Relaxed structures: P4/mbm V3B2(110) on Pnma SrCaSi(001)

5 cells of V3B2(110) on 3 of SrCaSi(001), with [1-10] along [100]; the film is strained by +0.1% and −1.9% in the plane and +0.5% along its normal. The learned potential PET-MAD placed the film on the substrate, for up to three pairs of terminations. DFT then relaxed up to 6 Å on each side of the interface, with the rest of the substrate held and the rest of the film rigid, and the same atoms of each slab alone.

The interface (60 B, 30 Ca, 30 Si, 30 Sr and 90 V atoms), relaxed in r2SCAN+rVV10:
240
Lattice="0 8.0662 0 -14.7329 0 0 0 0 48" pbc="T T F"
Sr -11.049 3.732 6.91
Sr -6.138 3.732 6.91
Sr -1.227 3.732 6.91
Si -13.506 1.974 7.724
Si -8.595 1.974 7.724
Si -3.684 1.974 7.724
Ca -13.512 7.08 7.738
Ca -8.601 7.08 7.738
Ca -3.69 7.08 7.738
Ca -11.05 1.132 9.188
Ca -6.139 1.132 9.188
Ca -1.228 1.132 9.188
Si -11.055 6.144 9.342
Si -6.144 6.144 9.342
Si -1.233 6.144 9.342
Sr -13.506 3.935 10.121
Sr -8.595 3.935 10.121
Sr -3.684 3.935 10.121
Sr -13.503 7.945 11.403
Sr -8.592 7.945 11.403
Sr -3.681 7.945 11.403
Si -11.05 2.153 12.076
Si -6.139 2.153 12.076
Si -1.228 2.153 12.076
Ca -11.05 5.225 12.367
Ca -6.139 5.225 12.367
Ca -1.228 5.225 12.367
Ca -13.505 2.841 13.716
Ca -8.594 2.841 13.716
Ca -3.683 2.841 13.716
Si -13.505 5.913 14.008
Si -8.594 5.913 14.008
Si -3.683 5.913 14.008
Sr -11.05 0.173 14.675
Sr -6.139 0.173 14.675
Sr -1.228 0.173 14.675
Sr -11.05 4.206 15.961
Sr -6.139 4.206 15.961
Sr -1.228 4.206 15.961
Si -13.505 1.88 16.628
Si -8.594 1.88 16.628
Si -3.683 1.88 16.628
Ca -13.505 6.874 16.92
Ca -8.594 6.874 16.92
Ca -3.683 6.874 16.92
Ca -11.05 1.192 18.269
Ca -6.139 1.192 18.269
Ca -1.228 1.192 18.269
Si -11.05 6.186 18.56
Si -6.139 6.186 18.56
Si -1.228 6.186 18.56
Sr -13.505 3.86 19.227
Sr -8.594 3.86 19.227
Sr -3.683 3.86 19.227
Sr -13.505 7.893 20.514
Sr -8.594 7.893 20.514
Sr -3.683 7.893 20.514
Si -11.05 2.153 21.181
Si -6.139 2.153 21.181
Si -1.228 2.153 21.181
Ca -11.05 5.225 21.473
Ca -6.139 5.225 21.473
Ca -1.228 5.225 21.473
Ca -13.505 2.841 22.821
Ca -8.594 2.841 22.821
Ca -3.683 2.841 22.821
Si -13.505 5.913 23.113
Si -8.594 5.913 23.113
Si -3.683 5.913 23.113
Sr -11.053 0.213 23.725
Sr -6.205 0.134 23.897
Sr -1.163 0.13 23.904
Sr -11.054 4.092 24.85
Sr -6.109 4.24 24.946
Sr -1.261 4.24 24.952
Si -13.446 1.808 25.676
Si -8.651 1.812 25.666
Si -3.691 1.898 25.716
Ca -13.199 6.882 26.079
Ca -8.909 6.882 26.07
Ca -3.691 6.955 26.142
Si -6.345 6.362 27.386
Si -1.034 6.367 27.381
Ca -6.28 1.381 27.505
Ca -1.116 1.386 27.511
Ca -11.019 1.891 27.649
Si -11.051 5.482 27.603
Sr -13.788 3.785 28.082
Sr -8.311 3.806 28.072
Sr -3.696 3.474 28.347
V -11.104 7.512 29.1
V -14.037 7.565 29.074
V -8.104 7.558 29.075
V -2.365 7.559 29.145
V -5.043 7.573 29.15
V -6.619 5.774 29.811
V -0.807 5.768 29.807
V -12.491 5.857 29.772
V -9.659 5.859 29.771
V -3.716 5.901 29.86
B -14.028 1.639 30.231
B -8.136 1.644 30.225
B -5.164 1.641 30.27
B -2.26 1.638 30.272
B -11.084 1.662 30.316
V -0.774 3.105 31.048
V -6.668 0.246 31.081
V -0.76 0.244 31.085
V -12.555 0.255 31.101
V -9.607 0.259 31.092
V -12.54 3.097 31.12
V -9.622 3.098 31.113
V -6.652 3.106 31.051
B -14.013 4.839 31.078
B -8.146 4.841 31.078
B -5.176 4.842 31.136
B -2.251 4.841 31.133
B -14.026 6.623 31.136
B -8.134 6.627 31.139
V -3.712 0.259 31.185
V -3.714 3.099 31.214
B -11.078 4.86 31.155
B -11.079 6.642 31.195
B -5.196 6.634 31.197
B -2.232 6.631 31.195
B -14.03 1.694 31.992
B -11.08 1.689 32.04
B -8.132 1.696 31.989
B -5.201 1.691 32.021
B -2.225 1.69 32.023
V -12.559 5.737 32.587
V -9.6 5.737 32.587
V -6.669 5.722 32.578
V -3.713 5.742 32.611
V -0.758 5.72 32.577
V -14.025 3.706 33.105
V -11.08 3.71 33.117
V -8.136 3.707 33.104
V -5.191 3.706 33.124
V -2.237 3.706 33.124
V -14.028 7.755 33.137
V -11.08 7.757 33.15
V -8.133 7.756 33.136
V -5.197 7.755 33.159
V -2.23 7.754 33.159
V -12.556 1.705 33.711
V -9.604 1.705 33.709
V -6.668 1.707 33.706
V -3.714 1.705 33.727
V -0.76 1.707 33.707
B -14.027 5.725 34.27
B -11.08 5.729 34.27
B -8.134 5.726 34.27
B -5.193 5.726 34.275
B -2.234 5.726 34.275
B -14.027 0.813 35.165
B -11.08 0.813 35.165
B -8.134 0.813 35.165
B -5.187 0.813 35.165
B -2.24 0.813 35.165
B -14.027 2.598 35.165
B -11.08 2.598 35.165
B -8.134 2.598 35.165
B -5.187 2.598 35.165
B -2.24 2.598 35.165
V -12.554 4.296 35.165
V -9.607 4.296 35.165
V -6.66 4.296 35.165
V -3.714 4.296 35.165
V -0.767 4.296 35.165
V -12.553 7.181 35.165
V -9.607 7.181 35.165
V -6.66 7.181 35.165
V -3.714 7.181 35.165
V -0.767 7.181 35.165
B -14.027 5.725 36.056
B -11.08 5.725 36.056
B -8.134 5.725 36.056
B -5.187 5.725 36.056
B -2.241 5.725 36.056
V -12.553 1.713 36.588
V -9.607 1.713 36.588
V -6.66 1.713 36.588
V -3.714 1.713 36.588
V -0.767 1.713 36.588
V -14.027 7.743 37.146
V -11.08 7.743 37.146
V -8.134 7.743 37.146
V -5.187 7.743 37.146
V -2.24 7.743 37.146
V -14.026 3.718 37.226
V -11.079 3.718 37.226
V -8.133 3.718 37.226
V -5.186 3.718 37.226
V -2.24 3.718 37.226
V -12.554 5.728 37.749
V -9.608 5.728 37.749
V -6.661 5.728 37.749
V -3.714 5.728 37.749
V -0.768 5.728 37.749
B -14.026 1.717 38.266
B -11.079 1.717 38.266
B -8.133 1.717 38.266
B -5.186 1.717 38.266
B -2.24 1.717 38.266
V -12.554 0.248 39.147
V -9.607 0.248 39.147
V -6.66 0.248 39.147
V -3.714 0.248 39.147
V -0.767 0.248 39.147
B -14.028 4.846 39.24
B -11.081 4.846 39.24
B -8.135 4.846 39.24
B -5.188 4.846 39.24
B -2.241 4.846 39.24
B -14.028 6.642 39.169
B -11.081 6.642 39.169
B -8.135 6.642 39.169
B -5.188 6.642 39.169
B -2.241 6.642 39.169
V -12.552 3.071 39.275
V -9.605 3.071 39.275
V -6.658 3.071 39.275
V -3.712 3.071 39.275
V -0.765 3.071 39.275
B -14.024 1.631 39.988
B -11.078 1.631 39.988
B -8.131 1.631 39.988
B -5.185 1.631 39.988
B -2.238 1.631 39.988
V -12.555 5.883 40.523
V -9.609 5.883 40.523
V -6.662 5.883 40.523
V -3.716 5.883 40.523
V -0.769 5.883 40.523
V -14.038 7.797 41.125
V -11.092 7.797 41.125
V -8.145 7.797 41.125
V -5.199 7.797 41.125
V -2.252 7.797 41.125

The strained slab of P4/mbm V3B2(110) alone (60 B and 90 V atoms), relaxed in r2SCAN+rVV10:
150
Lattice="0 8.0662 0 -14.7329 0 0 0 0 25.6" pbc="T T F"
V -14.032 7.619 6.779
V -11.085 7.619 6.779
V -8.139 7.619 6.779
V -5.192 7.619 6.779
V -2.246 7.619 6.779
V -12.558 5.853 7.379
V -9.611 5.853 7.379
V -6.665 5.853 7.379
V -3.718 5.853 7.379
V -0.772 5.853 7.379
B -14.031 1.595 7.999
B -11.085 1.595 7.999
B -8.138 1.595 7.999
B -5.191 1.595 7.999
B -2.245 1.595 7.999
V -12.558 3.045 8.718
V -9.611 3.045 8.718
V -6.665 3.045 8.718
V -3.718 3.045 8.718
V -0.771 3.045 8.718
B -14.031 4.812 8.706
B -11.085 4.812 8.706
B -8.138 4.812 8.706
B -5.191 4.812 8.706
B -2.245 4.812 8.706
V -12.558 0.22 8.787
V -9.611 0.22 8.787
V -6.665 0.22 8.787
V -3.718 0.22 8.787
V -0.772 0.22 8.787
B -14.031 6.6 8.771
B -11.085 6.6 8.771
B -8.138 6.6 8.771
B -5.191 6.6 8.771
B -2.245 6.6 8.771
B -14.031 1.665 9.713
B -11.085 1.665 9.713
B -8.138 1.665 9.713
B -5.191 1.665 9.713
B -2.245 1.665 9.713
V -12.558 5.696 10.197
V -9.611 5.696 10.197
V -6.665 5.696 10.197
V -3.718 5.696 10.197
V -0.772 5.696 10.197
V -14.031 3.687 10.74
V -11.085 3.687 10.74
V -8.138 3.687 10.74
V -5.191 3.687 10.74
V -2.245 3.687 10.74
V -14.031 7.717 10.791
V -11.085 7.717 10.791
V -8.138 7.717 10.791
V -5.191 7.717 10.791
V -2.245 7.717 10.791
V -12.558 1.682 11.368
V -9.611 1.682 11.368
V -6.665 1.682 11.368
V -3.718 1.682 11.368
V -0.772 1.682 11.368
B -14.031 5.695 11.9
B -11.085 5.695 11.9
B -8.138 5.695 11.9
B -5.191 5.695 11.9
B -2.245 5.695 11.9
B -14.031 0.784 12.801
B -11.085 0.784 12.801
B -8.138 0.784 12.801
B -5.191 0.784 12.801
B -2.245 0.784 12.801
B -14.031 2.57 12.801
B -11.085 2.57 12.801
B -8.138 2.57 12.801
B -5.191 2.57 12.801
B -2.245 2.57 12.801
V -12.558 4.268 12.801
V -9.611 4.268 12.801
V -6.665 4.268 12.801
V -3.718 4.268 12.801
V -0.772 4.268 12.801
V -12.558 7.153 12.801
V -9.611 7.153 12.801
V -6.665 7.153 12.801
V -3.718 7.153 12.801
V -0.772 7.153 12.801
B -14.031 5.696 13.693
B -11.085 5.696 13.693
B -8.138 5.696 13.693
B -5.192 5.696 13.693
B -2.245 5.696 13.693
V -12.558 1.685 14.224
V -9.611 1.685 14.224
V -6.665 1.685 14.224
V -3.718 1.685 14.224
V -0.771 1.685 14.224
V -14.031 7.715 14.782
V -11.085 7.715 14.782
V -8.138 7.715 14.782
V -5.191 7.715 14.782
V -2.245 7.715 14.782
V -14.03 3.69 14.862
V -11.084 3.69 14.862
V -8.137 3.69 14.862
V -5.191 3.69 14.862
V -2.244 3.69 14.862
V -12.559 5.699 15.385
V -9.612 5.699 15.385
V -6.665 5.699 15.385
V -3.719 5.699 15.385
V -0.772 5.699 15.385
B -14.03 1.688 15.902
B -11.084 1.688 15.902
B -8.137 1.688 15.902
B -5.19 1.688 15.902
B -2.244 1.688 15.902
V -12.558 0.219 16.783
V -9.611 0.219 16.783
V -6.665 0.219 16.783
V -3.718 0.219 16.783
V -0.772 0.219 16.783
B -14.032 6.614 16.805
B -11.086 6.614 16.805
B -8.139 6.614 16.805
B -5.192 6.614 16.805
B -2.246 6.614 16.805
V -12.556 3.042 16.911
V -9.609 3.042 16.911
V -6.663 3.042 16.911
V -3.716 3.042 16.911
V -0.77 3.042 16.911
B -14.032 4.818 16.876
B -11.086 4.818 16.876
B -8.139 4.818 16.876
B -5.192 4.818 16.876
B -2.246 4.818 16.876
B -14.029 1.603 17.624
B -11.082 1.603 17.624
B -8.136 1.603 17.624
B -5.189 1.603 17.624
B -2.242 1.603 17.624
V -12.56 5.855 18.159
V -9.613 5.855 18.159
V -6.667 5.855 18.159
V -3.72 5.855 18.159
V -0.773 5.855 18.159
V -14.043 7.769 18.761
V -11.096 7.769 18.761
V -8.15 7.769 18.761
V -5.203 7.769 18.761
V -2.257 7.769 18.761
